Relaxed structures from a DFT study of anatase TiO2 with 1 Be for Ti and 2 Sb for Ti in 8 formula units; lowest arrangement found, stress-free

They can include metastable forms, forms that only their symmetry keeps from distorting, and reference structures, such as a clean host or a free molecule. Many lattices were held, and may come from another functional. Learned potentials proposed many of the starting structures, and made any amorphous part.

A crystal, started in the anatase structure (1 Be, 16 O, 2 Sb and 5 Ti atoms), loosely relaxed in PBEsol with the lattice free:
24
Lattice="3.8193 3.8635 0.0233 3.8122 -3.8565 0.0283 -0.0644 0.0059 -9.5956" pbc="T T T"
Ti 3.841 -0.1 -9.502
Ti 3.762 3.722 -9.379
O 3.858 -1.903 -9.23
O 3.539 1.908 -9.117
O 3.821 -3.744 -7.598
O 3.683 0 -7.619
Be 3.185 1.49 -7.63
Ti 3.724 -1.929 -7.209
O 1.941 1.953 -6.8
O 1.943 -1.966 -6.734
O 3.829 -1.834 -5.203
Ti 5.631 1.922 -4.914
Sb 5.74 -1.852 -4.801
O 3.848 1.936 -4.846
O 1.904 0.023 -4.361
O 5.783 0.073 -4.301
O 2.06 -1.896 -2.765
O 5.619 -1.857 -2.756
Sb 1.931 0.042 -2.35
Ti 5.796 0.176 -2.294
O 3.822 3.793 -1.953
O 3.861 0.148 -1.937
O 1.909 -0.122 -0.371
O 5.754 0.098 -0.358

A crystal, started in the anatase structure (1 Be, 16 O, 2 Sb and 5 Ti atoms), loosely relaxed in PBEsol with the lattice free:
24
Lattice="3.8162 3.7758 0.022 3.8269 -3.7863 0.0075 -0.0367 -0.0179 -9.6734" pbc="T T T"
Ti 3.802 0.052 -9.57
O 3.902 -1.976 -9.259
O 3.55 1.87 -9.184
O 3.847 -0.056 -7.687
O 3.826 3.673 -7.673
Be 3.347 2.141 -7.591
Sb 3.872 -1.967 -7.237
O 1.935 -1.95 -6.788
O 2.002 1.854 -6.774
O 3.915 -2.039 -5.205
O 3.834 1.97 -4.932
Sb 1.946 -1.942 -4.833
Ti 2.092 1.847 -4.788
O 5.653 -0.076 -4.316
O 2.038 -0.026 -4.334
O 1.992 -1.944 -2.81
O 1.874 1.836 -2.749
Ti 5.692 -0.09 -2.292
Ti 1.937 -0.028 -2.311
O 3.828 -0.012 -1.934
O 3.827 3.676 -1.948
O 1.921 -0.152 -0.384
O 5.721 0.101 -0.372
Ti 3.842 3.732 -0.019

A crystal, started in the anatase structure (1 Be, 16 O, 2 Sb and 5 Ti atoms), loosely relaxed in PBEsol with the lattice free:
24
Lattice="3.8156 3.8094 0.0213 3.8223 -3.816 -0.0274 0.0075 -0.0606 -9.7284" pbc="T T T"
O 3.864 -1.885 -9.347
O 3.895 1.947 -9.281
O 3.808 -3.807 -7.797
O 3.914 0.023 -7.463
Ti 3.86 1.8 -7.462
Sb 3.854 -1.897 -7.366
O 1.918 -1.835 -6.904
O 1.977 1.883 -6.885
O 3.86 -1.977 -5.35
O 3.855 2.006 -5.301
Ti 1.876 -1.8 -4.935
Ti 2.018 1.858 -4.916
O 2.026 0.016 -4.483
O 5.696 0.009 -4.471
O 2.086 1.874 -2.899
O 5.615 1.95 -2.903
Sb 5.747 0.014 -2.494
Ti 1.946 0.023 -2.334
O 3.854 -3.674 -2.122
O 3.851 -0.257 -1.975
O 5.764 -0.073 -0.507
O 1.858 0.035 -0.528
Be 4.23 -0.54 -0.421
Ti 0.067 -0.029 -0.02

A crystal, started in the anatase structure (1 Be, 16 O, 2 Sb and 5 Ti atoms), loosely relaxed in PBEsol with the lattice free:
24
Lattice="3.8338 3.7621 0.0353 3.8427 -3.7707 0.0221 -0.071 -0.0164 -9.6814" pbc="T T T"
Sb 3.757 -0.059 -9.591
O 3.872 -1.97 -9.154
O 3.657 1.854 -9.144
O 0.004 -0.06 -7.608
O 3.708 -0.064 -7.573
Ti 3.834 -2.013 -7.119
Ti 3.767 1.88 -7.107
O 5.695 -1.895 -6.733
O 5.689 1.762 -6.749
O 3.77 -2.032 -5.189
O 3.748 1.941 -5.182
Ti 5.709 1.807 -4.828
Ti 5.703 -1.847 -4.719
O 1.923 -0.077 -4.406
O 5.474 -0.028 -4.313
O 1.881 1.842 -2.832
O 5.711 1.772 -2.798
Be 5.277 0.217 -2.719
Sb 1.86 -0.068 -2.385
O 3.876 -0.043 -1.942
O 3.798 3.707 -1.852
O 1.919 -0.141 -0.366
O 5.736 0.09 -0.074
Ti 7.489 -0.042 0.012

A crystal, started in the anatase structure (1 Be, 16 O, 2 Sb and 5 Ti atoms), relaxed in PBEsol with the lattice free:
24
Lattice="3.8127 3.812 0.0365 3.8238 -3.8231 0.028 -0.08 -0.0106 -9.7141" pbc="T T T"
O 3.922 -2.004 -9.265
O 3.695 1.872 -9.26
O 0.079 -0.07 -7.713
O 3.709 -0.068 -7.709
Ti 3.791 -2.072 -7.309
Ti 3.846 1.887 -7.293
O 5.711 1.753 -6.854
O 1.882 1.926 -6.814
O 3.77 -2.117 -5.292
O 3.809 2.005 -5.305
Ti 1.909 -1.898 -4.875
Sb 1.879 1.912 -4.806
O 2.022 -0.079 -4.556
O 5.439 -0.016 -4.37
O 1.913 1.72 -2.883
O 5.637 1.864 -2.931
Be 5.137 0.365 -2.846
Ti 1.86 -0.085 -2.409
O 0.081 -0.073 -1.965
O 3.896 -0.056 -1.996
O 1.969 -0.161 -0.443
Ti 7.57 -0.063 -0.095
O 5.8 0.079 -0.068
Sb 3.882 -0.058 -0.018

A crystal, started in the anatase structure (1 Be, 16 O, 2 Sb and 5 Ti atoms), relaxed in r2SCAN+rVV10 with the lattice free:
24
Lattice="3.8053 3.8075 0.0311 3.8157 -3.8178 0.0219 -0.0659 -0.0116 -9.6492" pbc="T T T"
O 3.945 -1.994 -9.225
O 3.665 1.862 -9.221
O 0.108 -0.071 -7.665
O 3.7 -0.07 -7.658
Ti 3.802 -2.068 -7.268
Ti 3.846 1.886 -7.252
O 5.713 1.738 -6.825
O 5.707 -1.879 -6.748
O 3.811 2.02 -5.259
O 3.786 -2.135 -5.245
Ti 1.926 -1.9 -4.844
Sb 1.894 1.909 -4.768
O 2.051 -0.074 -4.542
O 5.425 -0.024 -4.357
O 1.923 1.717 -2.853
O 5.628 1.855 -2.91
Be 5.116 0.368 -2.84
Ti 1.852 -0.088 -2.393
O 0.065 -0.069 -1.973
O 3.895 -0.064 -1.989
O 1.964 -0.182 -0.434
Ti 7.543 -0.062 -0.113
O 5.776 0.115 -0.052
Sb 3.871 -0.058 -0.024

A crystal, started in the anatase structure (1 Be, 16 O, 2 Sb and 5 Ti atoms), relaxed in LDA with the lattice free:
24
Lattice="3.7761 3.7759 0.0342 3.7858 -3.7856 0.0227 -0.0703 -0.0143 -9.6319" pbc="T T T"
O 3.91 -1.985 -9.197
O 3.637 1.852 -9.188
O 0.093 -0.071 -7.66
O 3.676 -0.073 -7.645
Ti 3.762 -2.043 -7.252
Ti 3.81 1.873 -7.237
O 5.663 1.729 -6.8
O 1.874 1.908 -6.758
O 3.744 -2.11 -5.251
O 3.783 1.997 -5.259
Ti 1.897 -1.895 -4.833
Sb 1.872 1.888 -4.761
O 2.024 -0.081 -4.504
O 5.386 -0.016 -4.341
O 5.592 1.836 -2.902
Be 5.11 0.342 -2.814
O 1.888 1.716 -2.847
Ti 1.839 -0.09 -2.395
O 0.065 -0.08 -1.964
O 3.856 -0.055 -1.989
O 1.939 -0.175 -0.442
Ti 7.499 -0.058 -0.105
O 5.738 0.114 -0.071
Sb 3.84 -0.055 -0.027
